Relaxed structures from a DFT study of interstitial B at the metastable form of the coincidence interface of Al-terminated θ-CuAl2(001) with N-terminated WC-type TaN(0001)

They can include metastable forms and reference structures, such as a clean host or a free molecule. Learned potentials proposed many of the starting structures, and made any amorphous part.

A slab (Al70Cu35N60Ta45), relaxed in r2SCAN with the first 48 atoms held:
210
Lattice="6.0007 6.0007 0 -12.0015 6.0007 0 0 0 35.68" pbc="T T F"
Ta 0.406 1.334 13.439
Ta 2.379 3.336 13.401
Ta -6.038 5.78 13.444
Ta -8.828 6.54 13.379
Ta -4.007 7.711 13.428
Ta -4.772 10.523 13.443
Ta -2.414 2.139 13.466
Ta -5.202 2.934 13.484
Ta -0.398 4.147 13.478
Ta -3.206 4.921 13.535
Ta 4.409 5.306 13.467
Ta 1.585 6.112 13.48
Ta -1.187 6.921 13.515
Ta -6.847 8.548 13.485
Ta -2.041 9.744 13.464
N 0.813 2.938 14.83
N -1.954 3.702 14.824
N -4.922 4.561 14.791
N -7.68 5.395 14.809
N 0.007 5.747 14.82
N -10.389 6.131 14.807
N -2.795 6.582 14.825
N -5.625 7.399 14.766
N 2.019 7.687 14.844
N -8.499 8.133 14.788
N -3.623 9.255 14.849
N -1.195 0.928 14.883
N 2.797 4.888 14.87
N -6.329 10.164 14.871
N -0.79 8.56 15.039
Al -6.528 4.344 15.823
Al -5.279 8.895 15.844
Al -0.747 2.615 15.869
Al 3.145 6.457 15.865
Al -8.827 6.557 15.943
Al -2.45 8.074 15.897
Al -5.905 11.74 15.856
Al 2.391 3.307 15.981
Cu -4.434 6.116 15.994
Al 0.831 8.003 16.276
Cu -2.296 4.646 16.617
Al 0.194 5.395 16.667
Al -6.345 6.666 17.546
Al -4.558 4.31 17.619
Cu -1.106 0.701 17.705
Cu -2.805 2.608 17.842
Cu -3.472 9.281 17.811
Cu -8.476 8.254 17.87
N -1.285 1.008 6.515
N 0.716 3.008 6.51
N -2.081 3.806 6.535
N -4.876 4.602 6.535
N 2.718 5.01 6.513
N -7.678 5.402 6.508
N -0.08 5.806 6.534
N -10.484 6.207 6.499
N -2.877 6.602 6.536
N -5.68 7.405 6.513
N 1.92 7.806 6.534
N -8.482 8.209 6.498
N -0.876 8.601 6.533
N -3.679 9.405 6.512
N -6.485 10.209 6.506
Ta 0.368 1.355 7.565
Ta -2.43 2.154 7.592
Ta -5.227 2.951 7.6
Ta 2.369 3.357 7.561
Ta -0.429 4.154 7.59
Ta -3.226 4.951 7.605
Ta 4.369 5.357 7.573
Ta -6.029 5.753 7.578
Ta 1.571 6.155 7.591
Ta -8.831 6.555 7.553
Ta -1.226 6.951 7.603
Ta -4.029 7.754 7.579
Ta -6.83 8.556 7.566
Ta -2.028 9.753 7.578
Ta -4.831 10.555 7.564
N -1.212 0.933 9.141
N 0.786 2.936 9.135
N 2.791 4.938 9.14
N -7.603 5.324 9.136
N -10.412 6.129 9.124
N -5.606 7.33 9.14
N -8.407 8.135 9.125
N -3.603 9.326 9.14
N -6.409 10.132 9.134
N -2.01 3.734 9.162
N -4.803 4.528 9.164
N -0.008 5.734 9.162
N -2.801 6.525 9.165
N 1.991 7.733 9.161
N -0.803 8.527 9.162
Ta 0.388 1.331 10.542
Ta 2.391 3.334 10.535
Ta -8.81 6.53 10.525
Ta -6.809 8.534 10.547
Ta -4.809 10.529 10.542
Ta -2.409 2.132 10.571
Ta -5.208 2.931 10.581
Ta -0.41 4.133 10.568
Ta -3.208 4.929 10.589
Ta 4.394 5.333 10.554
Ta -6.007 5.731 10.555
Ta 1.593 6.134 10.57
Ta -1.205 6.93 10.585
Ta -4.006 7.725 10.554
Ta -2.004 9.727 10.557
N -1.21 0.93 11.993
N 0.785 2.931 11.978
N -2.016 3.737 12.025
N -4.814 4.537 12.026
N 2.799 4.939 11.992
N -7.615 5.333 11.98
N -0.01 5.74 12.019
N -10.423 6.135 11.968
N -2.799 6.518 12.026
N -5.626 7.348 11.982
N 1.987 7.739 12.019
N -8.415 8.142 11.964
N -0.809 8.538 12.023
N -3.607 9.33 11.986
N -6.409 10.135 11.997
Cu 1.273 1.349 17.738
Cu 2.113 6.45 18.087
Cu -0.445 3.453 18.164
Cu -6.969 3.891 18.223
Cu -3.815 6.725 18.241
Cu -6.108 9.131 18.181
Al -8.805 5.576 18.481
Al 3.847 4.686 18.878
Al -2.382 4.79 19.236
Al -1.727 7.69 19.24
Al -5.509 11.446 19.244
Al 1.674 3.092 19.552
Al 0.244 5.727 19.55
Al -4.456 2.598 19.744
Al -1.532 1.529 19.809
Al -5.596 5.456 19.821
Al -7.313 7.471 19.894
Al -4.412 8.602 19.912
Cu -9.631 6.73 20.466
Cu -0.589 3.633 20.631
Cu 2.398 6.418 20.609
Cu -6.595 3.393 20.712
Cu -3.528 6.444 20.741
Cu -6.534 9.616 20.663
Al 0.38 1.532 21.813
Al -7.626 5.456 21.83
Al 4.461 5.578 21.84
Al -4.474 10.52 21.824
Al -8.693 8.693 21.915
Al -2.691 2.582 21.96
Al 1.397 4.563 21.973
Al -1.524 5.601 21.952
Al -5.631 7.372 21.999
Al 0.386 7.453 21.996
Al -2.601 8.516 21.98
Al -4.567 4.41 22.063
Cu -0.616 3.547 23.032
Cu -9.576 6.538 22.97
Cu -6.58 9.524 23.123
Cu -6.648 3.485 23.198
Cu -3.546 6.486 23.176
Cu 2.437 6.544 23.164
Al -5.592 11.634 23.992
Al 3.314 4.432 24.139
Al -7.543 7.386 24.053
Al -1.496 1.532 24.16
Al 1.411 2.492 24.204
Al -4.577 8.517 24.192
Al -2.665 4.408 24.281
Al -8.76 4.496 24.281
Al 0.425 5.534 24.343
Al -4.617 2.521 24.351
Al -5.616 5.479 24.386
Al -1.61 7.498 24.485
Cu -0.586 3.535 25.441
Cu -6.647 3.483 25.715
Cu -3.696 6.559 25.656
Al -6.57 9.759 25.767
Al 2.664 6.475 25.899
Cu 5.27 6.153 26.091
Cu 1.814 4.172 26.181
Cu -6.106 7.383 26.186
Cu 0.269 7.199 26.317
Al -8.695 8.115 26.354
Al -1.592 5.437 26.545
Al -7.689 5.545 26.468
Al -10.334 5.612 26.515
Al -4.384 4.275 26.601
Cu 0.864 1.995 26.675
Al -4.15 8.856 26.826
Al -1.595 2.123 27.223
Cu -1.981 7.842 27.223
Cu -3.889 2.11 27.808
Cu -0.139 3.956 28.052
Al 4.214 5.123 28.117
Al -3.705 6.392 28.25
Al 1.52 5.788 28.315
Al -6.851 8.46 28.415
Al -0.044 8.891 28.403
Al 2.263 3.175 28.598
Al -6.225 5.772 28.668
Al -2.404 9.925 28.693
Al 0.295 0.906 28.777
Al -2.65 3.966 28.797
Al -8.916 6.582 28.787
Al -4.985 10.385 28.962
Al -1.053 6.187 29.063

A slab (Al70BCu35N60Ta45), relaxed in r2SCAN with the first 48 atoms held:
211
Lattice="6.0007 6.0007 0 -12.0015 6.0007 0 0 0 35.68" pbc="T T F"
Ta 0.406 1.334 13.439
Ta 2.379 3.336 13.401
Ta -6.038 5.78 13.444
Ta -8.828 6.54 13.379
Ta -4.007 7.711 13.428
Ta -4.772 10.523 13.443
Ta -2.414 2.139 13.466
Ta -5.202 2.934 13.484
Ta -0.398 4.147 13.478
Ta -3.206 4.921 13.535
Ta 4.409 5.306 13.467
Ta 1.585 6.112 13.48
Ta -1.187 6.921 13.515
Ta -6.847 8.548 13.485
Ta -2.041 9.744 13.464
N 0.813 2.938 14.83
N -1.954 3.702 14.824
N -4.922 4.561 14.791
N -7.68 5.395 14.809
N 0.007 5.747 14.82
N -10.389 6.131 14.807
N -2.795 6.582 14.825
N -5.625 7.399 14.766
N 2.019 7.687 14.844
N -8.499 8.133 14.788
N -3.623 9.255 14.849
N -1.195 0.928 14.883
N 2.797 4.888 14.87
N -6.329 10.164 14.871
N -0.79 8.56 15.039
Al -6.528 4.344 15.823
Al -5.279 8.895 15.844
Al -0.747 2.615 15.869
Al 3.145 6.457 15.865
Al -8.827 6.557 15.943
Al -2.45 8.074 15.897
Al -5.905 11.74 15.856
Al 2.391 3.307 15.981
Cu -4.434 6.116 15.994
Al 0.831 8.003 16.276
Cu -2.296 4.646 16.617
Al 0.194 5.395 16.667
Al -6.345 6.666 17.546
Al -4.558 4.31 17.619
Cu -1.106 0.701 17.705
Cu -2.805 2.608 17.842
Cu -3.472 9.281 17.811
Cu -8.476 8.254 17.87
N -1.285 1.008 6.515
N 0.716 3.008 6.51
N -2.081 3.806 6.535
N -4.876 4.602 6.535
N 2.718 5.01 6.513
N -7.678 5.402 6.508
N -0.08 5.806 6.534
N -10.485 6.207 6.499
N -2.877 6.602 6.536
N -5.68 7.404 6.513
N 1.92 7.806 6.534
N -8.482 8.209 6.498
N -0.876 8.601 6.533
N -3.679 9.405 6.512
N -6.485 10.209 6.506
Ta 0.368 1.355 7.564
Ta -2.43 2.154 7.592
Ta -5.227 2.951 7.6
Ta 2.369 3.357 7.561
Ta -0.429 4.154 7.589
Ta -3.226 4.951 7.605
Ta 4.369 5.357 7.573
Ta -6.029 5.753 7.578
Ta 1.571 6.155 7.591
Ta -8.831 6.555 7.553
Ta -1.226 6.951 7.602
Ta -4.029 7.754 7.579
Ta -6.83 8.556 7.566
Ta -2.028 9.753 7.578
Ta -4.831 10.555 7.564
N -1.212 0.933 9.141
N 0.786 2.935 9.135
N 2.791 4.938 9.14
N -7.603 5.324 9.136
N -10.412 6.129 9.124
N -5.606 7.33 9.14
N -8.407 8.135 9.125
N -3.603 9.326 9.14
N -6.409 10.132 9.134
N -2.01 3.733 9.162
N -4.803 4.528 9.163
N -0.008 5.734 9.161
N -2.801 6.525 9.165
N 1.991 7.733 9.161
N -0.803 8.526 9.162
Ta 0.388 1.331 10.541
Ta 2.391 3.334 10.535
Ta -8.81 6.53 10.525
Ta -6.809 8.534 10.547
Ta -4.809 10.529 10.542
Ta -2.409 2.132 10.571
Ta -5.207 2.931 10.581
Ta -0.411 4.133 10.568
Ta -3.208 4.929 10.588
Ta 4.394 5.333 10.555
Ta -6.007 5.731 10.555
Ta 1.593 6.134 10.569
Ta -1.205 6.93 10.585
Ta -4.005 7.725 10.554
Ta -2.004 9.727 10.557
N -1.21 0.93 11.993
N 0.785 2.931 11.978
N -2.016 3.737 12.025
N -4.814 4.537 12.026
N 2.799 4.939 11.992
N -7.615 5.332 11.98
N -0.01 5.74 12.019
N -10.423 6.135 11.968
N -2.799 6.518 12.026
N -5.625 7.348 11.982
N 1.987 7.739 12.019
N -8.414 8.142 11.964
N -0.809 8.538 12.023
N -3.607 9.33 11.986
N -6.409 10.135 11.997
Cu 1.28 1.353 17.723
Cu 2.105 6.454 18.103
Cu -0.433 3.425 18.184
Cu -6.978 3.898 18.212
Cu -3.792 6.705 18.222
Cu -6.116 9.146 18.163
Al -8.824 5.578 18.486
Al 3.817 4.669 18.86
Al -1.72 7.682 19.231
Al -2.385 4.745 19.258
Al -5.531 11.477 19.273
Al 0.239 5.66 19.548
Al 1.673 2.99 19.65
Al -1.575 1.505 19.827
Al -4.406 2.554 19.758
Al -5.599 5.459 19.806
Al -7.348 7.461 19.897
Al -4.441 8.558 19.884
Cu -9.64 6.648 20.533
Cu -6.546 9.612 20.596
Cu -6.546 3.375 20.683
Cu -0.579 3.583 20.678
Cu 2.364 6.331 20.651
Cu -3.528 6.422 20.718
Al -7.667 5.457 21.765
Al -4.488 10.491 21.82
Al 0.374 1.481 21.887
Al -1.534 5.538 21.944
Al 4.401 5.5 21.856
Al -2.598 8.52 21.899
Al -2.686 2.517 22.002
Al -4.521 4.396 22.024
Al -5.66 7.338 21.996
Al 0.379 7.395 21.988
Al -8.718 8.58 21.989
Al 1.421 4.454 22.073
Cu -6.601 9.445 22.994
Cu -6.596 3.516 23.127
Cu -0.592 3.506 23.125
Cu -9.632 6.469 23.147
Cu -3.603 6.483 23.142
Cu 2.374 6.418 23.222
Al -5.763 11.479 23.972
Al -8.616 4.441 24.146
Al -1.573 1.52 24.165
Al -2.623 4.462 24.233
Al -7.572 7.426 24.163
Al -1.59 7.472 24.189
Al -4.656 8.538 24.221
Al -4.627 2.513 24.293
Al 1.442 2.477 24.387
Al 3.551 4.369 24.376
Al -5.62 5.52 24.4
Al 0.306 5.456 24.437
Cu -6.627 3.46 25.631
Cu -3.581 6.558 25.638
Cu -0.529 3.333 25.696
Al 2.522 6.438 25.794
Al -9.947 6.074 25.861
Cu -0.493 0.466 26.039
Cu -2.948 2.863 26.039
Cu -6.008 7.416 26.168
Al -3.066 9.016 26.339
Al -8.399 8.487 26.475
Al -5.822 9.946 26.45
Cu -1.262 7.227 26.598
Al -4.762 4.59 26.94
Al -2.052 4.982 26.935
Cu 0.55 5.3 26.925
Al -7.503 5.5 26.87
Cu 1.135 2.03 27.057
Cu 3.904 4.889 27.052
Cu 0.999 8.003 27.102
Al -4.208 7.211 28.064
Al -1.01 9.149 28.301
Al -0.941 0.816 28.444
Al -0.39 3.429 28.442
Al -9.393 6.696 28.507
Al -3.079 2.834 28.589
Al 2.292 6.288 28.556
Al -3.942 10.051 28.585
Al 2.409 3.564 28.656
Al -6.863 7.643 28.703
Al -0.696 6.366 28.961
Al -6.717 10.275 29.091
B 0.856 4.923 29.229
Al -5.834 5.312 29.381
Al -3.172 5.252 29.55

A slab (Al70Cu35N60Ta45), relaxed in r2SCAN with the first 48 atoms held:
210
Lattice="6.0007 6.0007 0 -12.0015 6.0007 0 0 0 35.68" pbc="T T F"
Ta 0.406 1.334 13.439
Ta 2.379 3.336 13.401
Ta -6.038 5.78 13.444
Ta -8.828 6.54 13.379
Ta -4.007 7.711 13.428
Ta -4.772 10.523 13.443
Ta -2.414 2.139 13.466
Ta -5.202 2.934 13.484
Ta -0.398 4.147 13.478
Ta -3.206 4.921 13.535
Ta 4.409 5.306 13.467
Ta 1.585 6.112 13.48
Ta -1.187 6.921 13.515
Ta -6.847 8.548 13.485
Ta -2.041 9.744 13.464
N 0.813 2.938 14.83
N -1.954 3.702 14.824
N -4.922 4.561 14.791
N -7.68 5.395 14.809
N 0.007 5.747 14.82
N -10.389 6.131 14.807
N -2.795 6.582 14.825
N -5.625 7.399 14.766
N 2.019 7.687 14.844
N -8.499 8.133 14.788
N -3.623 9.255 14.849
N -1.195 0.928 14.883
N 2.797 4.888 14.87
N -6.329 10.164 14.871
N -0.79 8.56 15.039
Al -6.528 4.344 15.823
Al -5.279 8.895 15.844
Al -0.747 2.615 15.869
Al 3.145 6.457 15.865
Al -8.827 6.557 15.943
Al -2.45 8.074 15.897
Al -5.905 11.74 15.856
Al 2.391 3.307 15.981
Cu -4.434 6.116 15.994
Al 0.831 8.003 16.276
Cu -2.296 4.646 16.617
Al 0.194 5.395 16.667
Al -6.345 6.666 17.546
Al -4.558 4.31 17.619
Cu -1.106 0.701 17.705
Cu -2.805 2.608 17.842
Cu -3.472 9.281 17.811
Cu -8.476 8.254 17.87
N -1.285 1.008 6.515
N 0.716 3.008 6.51
N -2.081 3.806 6.535
N -4.876 4.602 6.535
N 2.718 5.01 6.513
N -7.678 5.402 6.508
N -0.08 5.806 6.534
N -10.485 6.207 6.499
N -2.877 6.602 6.536
N -5.68 7.404 6.512
N 1.92 7.806 6.533
N -8.482 8.209 6.498
N -0.876 8.601 6.533
N -3.679 9.404 6.512
N -6.485 10.209 6.506
Ta 0.368 1.355 7.564
Ta -2.43 2.154 7.592
Ta -5.227 2.951 7.6
Ta 2.369 3.357 7.561
Ta -0.429 4.153 7.589
Ta -3.226 4.951 7.605
Ta 4.369 5.356 7.573
Ta -6.029 5.753 7.578
Ta 1.571 6.155 7.591
Ta -8.831 6.555 7.553
Ta -1.226 6.951 7.602
Ta -4.029 7.754 7.578
Ta -6.83 8.555 7.566
Ta -2.028 9.753 7.578
Ta -4.831 10.555 7.564
N -1.212 0.933 9.141
N 0.786 2.935 9.135
N 2.791 4.938 9.14
N -7.603 5.324 9.136
N -10.412 6.129 9.124
N -5.606 7.33 9.14
N -8.407 8.134 9.124
N -3.603 9.326 9.14
N -6.409 10.132 9.134
N -2.01 3.733 9.162
N -4.803 4.528 9.163
N -0.008 5.734 9.161
N -2.801 6.525 9.165
N 1.991 7.733 9.161
N -0.803 8.526 9.162
Ta 0.388 1.331 10.541
Ta 2.391 3.334 10.535
Ta -8.81 6.53 10.524
Ta -6.809 8.534 10.547
Ta -4.809 10.529 10.542
Ta -2.409 2.132 10.571
Ta -5.207 2.931 10.581
Ta -0.411 4.133 10.568
Ta -3.208 4.929 10.588
Ta 4.394 5.333 10.554
Ta -6.007 5.731 10.555
Ta 1.593 6.134 10.569
Ta -1.205 6.93 10.585
Ta -4.005 7.725 10.554
Ta -2.004 9.727 10.557
N -1.21 0.93 11.993
N 0.785 2.931 11.978
N -2.016 3.737 12.025
N -4.814 4.537 12.026
N 2.799 4.939 11.992
N -7.615 5.332 11.98
N -0.01 5.74 12.019
N -10.423 6.135 11.968
N -2.799 6.518 12.026
N -5.626 7.348 11.982
N 1.987 7.739 12.019
N -8.414 8.142 11.964
N -0.809 8.538 12.023
N -3.607 9.33 11.986
N -6.409 10.135 11.997
Cu 1.282 1.348 17.721
Cu 2.102 6.455 18.102
Cu -0.43 3.427 18.178
Cu -6.973 3.898 18.216
Cu -3.801 6.714 18.23
Cu -6.111 9.141 18.173
Al -8.821 5.574 18.489
Al 3.819 4.667 18.848
Al -2.376 4.761 19.242
Al -1.721 7.685 19.232
Al -5.528 11.469 19.265
Al 1.672 3 19.636
Al 0.245 5.67 19.561
Al -1.564 1.507 19.827
Al -4.394 2.561 19.766
Al -5.595 5.459 19.811
Al -7.343 7.468 19.896
Al -4.428 8.579 19.897
Cu -9.641 6.661 20.525
Cu 2.379 6.341 20.648
Cu -6.549 9.616 20.613
Cu -6.542 3.367 20.684
Cu -0.587 3.589 20.668
Cu -3.526 6.426 20.726
Al -7.667 5.455 21.742
Al -4.498 10.516 21.83
Al 0.374 1.493 21.879
Al 4.415 5.519 21.866
Al -2.6 8.53 21.912
Al -2.679 2.515 22.01
Al -4.52 4.394 22.03
Al 1.415 4.461 22.041
Al -1.532 5.537 21.952
Al -5.665 7.35 21.999
Al 0.378 7.397 21.996
Al -8.712 8.598 21.989
Cu -6.606 9.469 23.024
Cu -6.602 3.512 23.125
Cu -0.612 3.493 23.118
Cu -9.639 6.502 23.13
Cu -3.591 6.491 23.137
Cu 2.378 6.439 23.217
Al -5.765 11.521 24.005
Al -8.6 4.498 24.13
Al -1.603 1.542 24.23
Al -7.575 7.425 24.172
Al -1.588 7.484 24.247
Al -4.622 8.592 24.182
Al -4.636 2.547 24.31
Al -2.627 4.459 24.271
Al 0.305 5.433 24.323
Al 1.406 2.511 24.381
Al 3.503 4.39 24.362
Al -5.63 5.538 24.379
Cu -6.683 3.497 25.633
Cu -3.615 6.579 25.587
Cu -0.535 3.371 25.75
Al -9.866 6.216 25.834
Al 2.403 6.433 25.789
Cu -0.324 0.628 26.074
Cu -2.975 2.839 26.113
Cu -5.893 7.543 26.164
Al -3.17 9.188 26.343
Al -8.326 8.574 26.447
Al -5.801 10.066 26.489
Al -7.406 5.646 26.735
Cu -1.509 7.392 26.72
Cu 0.301 5.538 26.779
Al -4.783 4.58 26.905
Al -2.129 5.027 26.974
Cu 3.951 5.003 26.963
Cu 1.23 2.129 27.243
Cu 0.884 8.004 27.19
Al -3.935 7.155 28.048
Al -1.074 9.335 28.32
Al -1.042 1.08 28.39
Al -0.249 3.712 28.431
Al 2.181 6.121 28.488
Al -9.211 6.601 28.51
Al -3.131 2.81 28.641
Al -6.669 7.887 28.632
Al -4.083 9.934 28.713
Al 2.793 3.419 28.799
Al -0.689 6.5 28.925
Al -6.72 10.589 29.13
Al -5.764 5.479 29.306
Al -3.005 5.203 29.64

A slab (Al70BCu35N60Ta45), relaxed in r2SCAN with the first 48 atoms held:
211
Lattice="6.0007 6.0007 0 -12.0015 6.0007 0 0 0 35.68" pbc="T T F"
Ta 0.406 1.334 13.439
Ta 2.379 3.336 13.401
Ta -6.038 5.78 13.444
Ta -8.828 6.54 13.379
Ta -4.007 7.711 13.428
Ta -4.772 10.523 13.443
Ta -2.414 2.139 13.466
Ta -5.202 2.934 13.484
Ta -0.398 4.147 13.478
Ta -3.206 4.921 13.535
Ta 4.409 5.306 13.467
Ta 1.585 6.112 13.48
Ta -1.187 6.921 13.515
Ta -6.847 8.548 13.485
Ta -2.041 9.744 13.464
N 0.813 2.938 14.83
N -1.954 3.702 14.824
N -4.922 4.561 14.791
N -7.68 5.395 14.809
N 0.007 5.747 14.82
N -10.389 6.131 14.807
N -2.795 6.582 14.825
N -5.625 7.399 14.766
N 2.019 7.687 14.844
N -8.499 8.133 14.788
N -3.623 9.255 14.849
N -1.195 0.928 14.883
N 2.797 4.888 14.87
N -6.329 10.164 14.871
N -0.79 8.56 15.039
Al -6.528 4.344 15.823
Al -5.279 8.895 15.844
Al -0.747 2.615 15.869
Al 3.145 6.457 15.865
Al -8.827 6.557 15.943
Al -2.45 8.074 15.897
Al -5.905 11.74 15.856
Al 2.391 3.307 15.981
Cu -4.434 6.116 15.994
Al 0.831 8.003 16.276
Cu -2.296 4.646 16.617
Al 0.194 5.395 16.667
Al -6.345 6.666 17.546
Al -4.558 4.31 17.619
Cu -1.106 0.701 17.705
Cu -2.805 2.608 17.842
Cu -3.472 9.281 17.811
Cu -8.476 8.254 17.87
B -2.435 8.16 6.025
N -2.796 6.774 6.377
N -1.049 8.52 6.376
N -3.462 9.186 6.357
N -1.284 1.006 6.523
N 0.734 2.97 6.508
N -2.074 3.838 6.513
N -4.881 4.608 6.49
N 2.756 4.993 6.511
N -7.674 5.368 6.527
N -0.062 5.789 6.545
N -10.474 6.134 6.496
N -5.645 7.4 6.531
N 1.889 7.799 6.512
N -8.467 8.196 6.497
N -6.41 10.201 6.504
Ta 0.388 1.322 7.55
Ta -8.838 6.558 7.548
Ta -2.457 2.181 7.558
Ta -5.282 2.969 7.576
Ta 2.362 3.362 7.564
Ta -0.433 4.136 7.58
Ta -3.245 5.005 7.579
Ta 4.4 5.336 7.56
Ta -6.023 5.745 7.577
Ta 1.588 6.158 7.581
Ta -6.834 8.562 7.56
Ta -4.737 10.46 7.57
Ta -1.17 6.893 7.675
Ta -4.11 7.72 7.688
Ta -1.996 9.834 7.687
N -1.21 0.93 9.131
N 0.789 2.932 9.129
N -2.011 3.732 9.146
N -4.796 4.521 9.138
N 2.795 4.935 9.133
N -10.418 6.122 9.109
N 1.992 7.734 9.145
N -8.41 8.136 9.124
N -0.804 8.539 9.148
N -3.613 9.337 9.139
N -6.402 10.137 9.119
N -7.603 5.34 9.174
N -0.005 5.731 9.169
N -2.814 6.526 9.151
N -5.622 7.331 9.178
Ta 0.386 1.33 10.536
Ta 2.391 3.333 10.534
Ta 4.395 5.334 10.549
Ta -8.814 6.533 10.529
Ta -4.813 10.534 10.54
Ta -2.408 2.131 10.558
Ta -5.203 2.929 10.567
Ta -0.41 4.129 10.566
Ta -3.206 4.924 10.575
Ta -6.004 5.729 10.565
Ta 1.597 6.133 10.567
Ta -1.205 6.93 10.588
Ta -4.005 7.726 10.569
Ta -6.812 8.537 10.551
Ta -2.004 9.726 10.573
N -1.211 0.93 11.99
N 0.784 2.93 11.975
N -2.016 3.737 12.02
N -4.811 4.534 12.021
N 2.8 4.939 11.989
N -7.615 5.336 11.982
N -0.009 5.739 12.016
N -10.425 6.134 11.968
N -2.798 6.515 12.024
N -5.629 7.349 11.984
N 1.987 7.739 12.013
N -8.415 8.143 11.965
N -0.806 8.537 12.022
N -3.609 9.332 11.991
N -6.408 10.137 11.996
Cu 1.271 1.341 17.721
Cu 2.11 6.446 18.09
Cu -0.432 3.441 18.181
Cu -6.977 3.91 18.22
Cu -3.822 6.727 18.235
Cu -6.105 9.142 18.188
Al -8.837 5.574 18.511
Al 3.82 4.665 18.899
Al -2.375 4.767 19.241
Al -1.721 7.69 19.209
Al -5.538 11.48 19.316
Al 1.674 2.988 19.613
Al 0.25 5.695 19.553
Al -4.453 2.56 19.729
Al -1.523 1.543 19.813
Al -5.617 5.47 19.813
Al -7.355 7.468 19.893
Al -4.384 8.653 19.916
Cu 2.404 6.385 20.608
Cu -9.631 6.652 20.572
Cu -6.585 3.385 20.684
Cu -0.573 3.612 20.678
Cu -3.52 6.441 20.701
Cu -6.533 9.598 20.666
Al 4.494 5.574 21.81
Al 0.401 1.522 21.906
Al -7.652 5.463 21.872
Al -8.691 8.622 21.941
Al -4.501 10.516 21.922
Al -2.679 2.563 21.966
Al -4.542 4.381 22.007
Al 1.393 4.514 21.985
Al -1.53 5.56 21.95
Al -5.644 7.387 21.954
Al 0.37 7.425 21.974
Al -2.61 8.511 21.951
Cu -6.66 3.464 23.125
Cu -0.595 3.522 23.115
Cu -9.602 6.505 23.131
Cu -3.568 6.468 23.109
Cu 2.386 6.497 23.14
Cu -6.572 9.54 23.133
Al 3.322 4.408 23.988
Al -7.508 7.412 24.068
Al -5.717 11.671 24.125
Al -1.628 1.563 24.167
Al -5.665 5.487 24.209
Al -4.599 8.502 24.151
Al -2.683 4.408 24.268
Al 1.447 2.434 24.424
Al -4.63 2.474 24.36
Al -8.756 4.474 24.386
Al 0.374 5.451 24.391
Al -1.576 7.396 24.365
Cu -6.701 3.382 25.569
Cu -0.591 3.406 25.59
Cu -3.663 6.593 25.565
Al 2.625 6.344 25.865
Al -6.66 9.764 25.888
Cu -6.01 7.175 26.142
Cu -0.772 0.829 26.319
Cu 2.867 3.92 26.278
Cu 0.234 7.16 26.274
Cu -2.881 2.79 26.372
Al -4.737 4.558 26.514
Al -10.465 5.736 26.543
Al -1.755 5.358 26.605
Al -8.444 7.643 26.556
Al -4.088 9.007 26.677
Al -7.672 5.152 26.826
Cu 1.163 2.298 26.983
Cu 0.798 4.904 27.162
Cu -2.013 7.789 27.232
Al -0.878 3.256 28.18
Al 4.03 5.361 28.165
Al -3.937 6.595 28.169
Al -0.059 8.883 28.249
Al 1.97 7.111 28.417
Al -6.498 8.024 28.514
Al 0.218 0.862 28.791
Al 2.797 3.074 28.753
Al -3.489 3.864 28.756
Al -0.589 6.213 28.823
Al -5.121 10.319 28.898
Al -8.963 6.349 28.979
Al -2.536 9.629 28.978
Al -6.189 5.369 29.14
